Relaxed surfaces of GdBiCr2O6 (Pmc21)

Miller indices refer to the conventional cell with roughly a = 7.6 Å, b = 5.3 Å, c = 5.5 Å. A slab's termination, or an adsorbate's site, needn't be the most stable one. Unless it was free, the lattice is the bulk crystal's, which may come from another functional.

A (100) slab (4 Bi, 8 Cr, 4 Gd and 24 O atoms), relaxed in r2SCAN:
40
Lattice="5.3522 0 0 0 5.5411 0 0 0 30.7436" pbc="T T F"
Bi 4.349 5.494 7.644
O 2.305 0.043 7.868
O 5.256 4.095 9.019
O 5.062 1.194 9.21
Cr 1.441 0.023 9.575
Cr 3.979 2.793 9.726
O 2.518 1.531 10.171
O 2.781 4.256 10.168
Gd 3.94 0.243 11.53
O 4.551 2.601 11.511
O 0.801 5.348 11.507
Gd 1.439 3.022 11.581
O 2.435 1.589 13.088
O 2.928 4.359 13.079
Cr 4.022 2.731 13.434
Cr 1.323 5.502 13.405
O 5.06 1.068 13.733
O 0.292 3.834 13.752
O 1.798 0.083 15.372
Bi 1.308 2.471 15.384
O 3.556 2.853 15.372
Bi 4.045 5.241 15.361
O 5.062 1.064 16.993
O 0.295 3.839 17.012
Cr 4.031 2.732 17.339
Cr 1.331 5.502 17.31
O 2.425 1.591 17.666
O 2.921 4.363 17.656
Gd 3.915 0.259 19.163
O 4.554 2.584 19.236
Gd 1.415 3.02 19.215
O 0.803 5.378 19.233
O 2.576 1.496 20.575
O 2.834 4.313 20.571
Cr 1.377 0.037 21.018
Cr 3.911 2.807 21.166
O 0.29 3.98 21.534
O 0.101 1.339 21.724
O 3.047 2.828 22.873
Bi 1.003 2.739 23.1

A (100) slab (4 Bi, 8 Cr, 4 Gd and 24 O atoms, net moment 0.8 μB), relaxed in r2SCAN with the first 14 atoms held:
40
Lattice="5.3522 0 0 0 5.5411 0 0 0 29.1189" pbc="T T F"
Cr 4.012 2.76 11.797
Cr 1.34 5.531 11.797
O 5.055 1.088 12.122
O 0.297 3.858 12.122
O 1.817 0.11 13.746
Bi 1.29 2.509 13.748
O 3.535 2.88 13.746
Bi 4.062 5.28 13.748
O 5.055 1.089 15.371
O 0.297 3.859 15.371
Cr 4.012 2.761 15.696
Cr 1.34 5.531 15.696
O 2.423 1.621 16.075
O 2.929 4.391 16.075
O 5.177 1.319 7.851
O 0.074 4.047 7.86
Cr 1.26 0.062 8.113
Cr 4.152 2.816 8.115
O 2.554 1.542 8.421
O 2.786 4.277 8.41
Gd 3.929 0.238 9.78
Gd 1.433 3.017 9.805
O 4.495 2.631 9.94
O 0.861 5.408 9.938
O 2.401 1.643 11.464
O 2.952 4.411 11.454
Gd 3.93 0.319 17.524
Gd 1.423 3.09 17.524
O 4.554 2.603 17.626
O 0.799 5.374 17.626
O 2.453 1.619 19.038
O 2.899 4.389 19.037
Cr 1.377 0.019 19.493
Cr 3.976 2.789 19.493
O 5.136 1.189 20.039
O 0.216 3.96 20.039
O 1.976 0.264 21.364
O 3.377 3.034 21.364
Bi 1.284 2.4 21.468
Bi 4.07 5.17 21.468

A (100) slab (4 Bi, 8 Cr, 4 Gd and 24 O atoms), relaxed in r2SCAN with the first 14 atoms held:
40
Lattice="5.3522 0 0 0 5.5411 0 0 0 29.1189" pbc="T T F"
Cr 4.012 2.76 11.797
Cr 1.34 5.531 11.797
O 5.055 1.088 12.122
O 0.297 3.858 12.122
O 1.817 0.11 13.746
Bi 1.29 2.509 13.748
O 3.535 2.88 13.746
Bi 4.062 5.28 13.748
O 5.055 1.089 15.371
O 0.297 3.859 15.371
Cr 4.012 2.761 15.696
Cr 1.34 5.531 15.696
O 2.423 1.621 16.075
O 2.929 4.391 16.075
O 5.16 1.315 7.839
O 0.073 4.036 7.845
Cr 1.263 0.065 8.112
Cr 4.162 2.816 8.111
O 2.545 1.546 8.421
O 2.786 4.28 8.407
Gd 3.92 0.246 9.793
Gd 1.441 3.025 9.823
O 4.503 2.633 9.934
O 0.852 5.408 9.932
O 2.413 1.63 11.445
O 2.94 4.399 11.435
Gd 3.954 0.31 17.548
Gd 1.409 3.104 17.543
O 4.506 2.585 17.603
O 0.819 5.397 17.602
O 2.922 4.402 19.002
O 2.357 1.708 19.259
Cr 4.028 2.819 19.487
Cr 1.347 5.497 19.49
O 0.387 3.8 19.776
O 5.13 1.17 19.948
Bi 1.311 2.366 21.224
O 1.857 0.115 21.402
O 3.476 3.035 21.378
Bi 3.889 5.141 21.713

A (010) slab (4 Bi, 8 Cr, 4 Gd and 24 O atoms), relaxed in r2SCAN:
40
Lattice="5.5411 0 0 0.0079 7.6812 0 0 0 25.4901" pbc="T T F"
O 3.786 2.091 7.895
O 3.786 5.589 7.893
O 5.416 0.001 8.367
Bi 2.691 3.841 8.488
Gd 3.106 0 8.824
Cr 5.418 1.865 8.864
Cr 5.419 5.818 8.86
O 5.544 3.842 9.17
O 1.601 1.498 9.844
O 1.603 6.182 9.841
O 4.398 1.483 10.409
O 4.403 6.196 10.41
O 2.88 3.841 10.725
Gd 0.364 0.001 11.348
Cr 2.744 1.92 11.384
Bi 5.304 3.842 11.427
Cr 2.744 5.762 11.383
O 2.621 0 11.916
O 1.097 2.27 12.455
O 1.098 5.412 12.455
O 3.868 2.27 13.035
O 3.869 5.411 13.034
O 5.391 0 13.574
Gd 3.134 0.001 14.142
Cr 5.515 1.92 14.106
Bi 2.534 3.842 14.063
Cr 5.514 5.762 14.106
O 0.109 3.841 14.764
O 1.627 1.483 15.081
O 1.633 6.196 15.079
O 4.371 1.498 15.646
O 4.374 6.182 15.649
O 2.774 3.842 16.32
Cr 2.648 1.865 16.626
Cr 2.649 5.818 16.629
Gd 0.335 0 16.666
Bi 5.462 3.841 17.002
O 2.646 0.001 17.122
O 1.015 2.091 17.595
O 1.016 5.589 17.596

A (001) slab (4 Bi, 8 Cr, 4 Gd and 24 O atoms), relaxed in r2SCAN with the first 16 atoms held:
40
Lattice="5.3522 0 0 0 7.6812 0 0 0 25.9335" pbc="T T F"
Bi 1.29 3.831 11.352
O 4.518 7.673 11.45
Cr 4.012 1.883 11.601
Cr 4.012 5.781 11.605
O 3.535 3.832 11.723
Gd 1.413 7.671 11.928
O 0.297 2.206 12.7
O 0.297 5.456 12.702
O 2.929 1.502 13.231
O 2.926 6.161 13.232
Bi 4.062 3.828 14.122
O 0.834 7.67 14.22
Cr 1.34 1.88 14.372
Cr 1.34 5.778 14.375
O 1.817 3.829 14.493
Gd 3.939 7.669 14.698
O 3.085 1.718 7.942
O 3.085 5.949 7.939
Bi 4.029 3.834 8.378
O 0.906 7.675 8.729
Cr 1.515 1.83 8.931
Cr 1.516 5.837 8.929
O 1.961 3.834 9.011
Gd 4.017 7.671 9.076
O 5.065 2.305 9.91
O 5.065 5.36 9.911
O 2.392 1.515 10.559
O 2.395 6.153 10.557
O 5.034 2.131 15.422
O 5.033 5.527 15.425
O 2.465 1.511 16.022
O 2.468 6.145 16.025
Bi 1.389 3.824 17.018
Cr 4.189 1.958 17.081
Cr 4.19 5.695 17.086
O 4.387 7.668 17.086
O 3.631 3.826 17.334
Gd 1.252 7.664 17.3
O 0.469 2.025 18.074
O 0.471 5.627 18.076

A (211) slab (8 Bi, 16 Cr, 8 Gd and 48 O atoms), relaxed in r2SCAN with the first 32 atoms held:
80
Lattice="7.7038 0 0 -0.2614 10.8717 0 0 0 25.8942" pbc="T T F"
O 4.969 0.757 11.087
Bi 4.627 8.975 11.442
O 4.84 5.572 11.545
O 0.989 6.609 11.507
Bi 0.708 8.926 11.491
Cr 3.042 0.693 11.61
Cr 6.896 0.695 11.608
Cr 2.916 6.088 11.569
Cr 6.766 6.086 11.571
Gd 5.191 3.27 11.711
Gd 1.235 3.193 11.787
O 1.118 0.713 12.126
O 3.286 2.36 12.618
O 7.181 4.464 12.65
O 6.287 9.964 12.749
O 3.334 7.649 12.764
O 6.438 1.847 13.13
O 2.569 4.944 13.169
O 3.201 10.48 13.229
O 6.52 7.162 13.251
O 0.99 8.905 13.807
O 4.974 3.885 14.227
Bi 4.694 6.202 14.211
Bi 0.909 6.251 14.162
O 1.122 2.847 14.265
Cr 3.047 3.362 14.29
Cr 6.902 3.364 14.288
Cr 2.917 8.843 14.327
Cr 6.766 8.84 14.33
Gd 1.472 0.545 14.431
Gd 5.22 0.469 14.507
O 4.842 8.86 14.846
O 2.506 10.437 7.883
O 6.574 1.646 7.986
O 3.023 5.194 8.001
O 6.556 6.997 7.985
O 0.963 3.439 8.445
Bi 1.03 0.82 8.594
Bi 4.774 0.699 8.765
Gd 1.076 6.028 8.945
O 0.96 8.322 8.949
Cr 6.718 8.593 8.895
Cr 2.791 8.945 8.944
O 4.82 9.339 8.875
Cr 6.839 3.249 8.997
Cr 2.837 3.59 8.952
Gd 4.915 5.917 9.048
O 4.828 3.497 9.31
O 6.987 5.018 9.934
O 2.494 1.805 10.018
O 3.276 7.245 9.978
O 7.178 10.437 9.982
O 2.412 4.573 10.482
O 7.118 2.369 10.63
O 6.374 7.734 10.553
O 2.591 9.867 10.598
O 3.428 1.707 15.303
O 7.012 10.519 15.3
O 2.6 7.228 15.395
O 7.413 4.86 15.489
O 7.141 7.711 15.93
O 2.447 9.99 15.879
O 6.607 2.237 15.992
O 2.734 4.501 15.966
O 4.968 6.248 16.734
O 5.097 0.123 16.899
Cr 7.066 0.449 16.984
Cr 3.234 0.812 16.96
O 1.234 1.102 16.969
Bi 0.98 3.428 17.011
Bi 4.953 3.519 16.979
Cr 6.948 5.964 16.966
Cr 2.955 6.3 16.995
Gd 5.091 8.721 17.1
Gd 1.143 8.641 17.169
O 1.077 6.26 17.49
O 6.753 4.388 18.018
O 3.178 7.931 17.953
O 7.022 9.711 17.956
O 3.604 2.24 18.067

A (100) slab (8 Bi, 16 Cr, 8 Gd and 48 O atoms), relaxed in r2SCAN:
80
Lattice="5.5411 0 0 0 10.7044 0 0 0 30.7436" pbc="T T F"
O 2.986 7.293 7.782
O 0.215 8.764 7.783
Bi 5.139 6.656 7.86
Bi 2.368 9.401 7.86
O 1.223 0.218 9.221
O 3.993 5.135 9.22
O 1.027 5.696 9.353
O 3.798 10.361 9.353
Cr 2.758 6.641 9.601
Cr 5.528 9.416 9.601
Cr 2.753 1.312 9.758
Cr 5.524 4.041 9.757
O 4.464 7.731 9.956
O 1.694 8.326 9.955
O 4.307 2.501 10.082
O 1.537 2.852 10.082
Gd 0.258 1.417 11.497
Gd 3.029 3.936 11.497
O 2.607 6.185 11.525
Gd 0.337 6.79 11.523
Gd 3.108 9.267 11.523
O 5.377 9.872 11.526
O 2.59 0.798 11.554
O 5.36 4.554 11.554
O 4.369 2.431 13.037
O 1.598 2.921 13.037
O 4.383 7.782 13.024
O 1.612 8.275 13.024
Cr 2.747 1.348 13.436
Cr 5.518 4.005 13.436
Cr 2.761 6.687 13.418
Cr 5.532 9.37 13.419
O 1.088 0.292 13.762
O 3.858 5.06 13.762
O 1.091 5.639 13.756
O 3.862 10.418 13.756
Bi 5.277 1.281 15.373
O 2.874 1.819 15.376
O 0.103 3.533 15.376
Bi 2.506 4.071 15.374
Bi 5.277 6.634 15.37
O 2.874 7.171 15.367
O 0.103 8.885 15.367
Bi 2.507 9.423 15.37
O 1.091 0.287 16.989
O 3.861 5.064 16.989
O 1.088 5.644 16.982
O 3.858 10.412 16.982
Cr 2.761 1.334 17.324
Cr 5.531 4.018 17.325
Cr 2.747 6.7 17.306
Cr 5.518 9.357 17.306
O 4.386 2.427 17.719
O 1.615 2.925 17.719
O 4.372 7.781 17.703
O 1.602 8.275 17.704
O 2.614 0.831 19.217
Gd 0.345 1.435 19.219
Gd 3.115 3.917 19.22
O 5.385 4.521 19.217
O 2.596 6.152 19.188
Gd 0.266 6.769 19.245
Gd 3.036 9.287 19.245
O 5.367 9.904 19.188
O 4.32 7.854 20.659
O 1.549 8.202 20.659
O 4.479 2.377 20.789
O 1.708 2.974 20.788
Cr 2.768 6.665 20.985
Cr 5.539 9.391 20.985
Cr 2.774 1.287 21.141
Cr 0.004 4.065 21.141
O 1.043 0.342 21.389
O 3.813 5.009 21.389
O 1.237 5.571 21.522
O 4.007 10.485 21.521
Bi 5.155 1.304 22.88
Bi 2.385 4.048 22.882
O 3.001 1.939 22.96
O 0.231 3.413 22.96
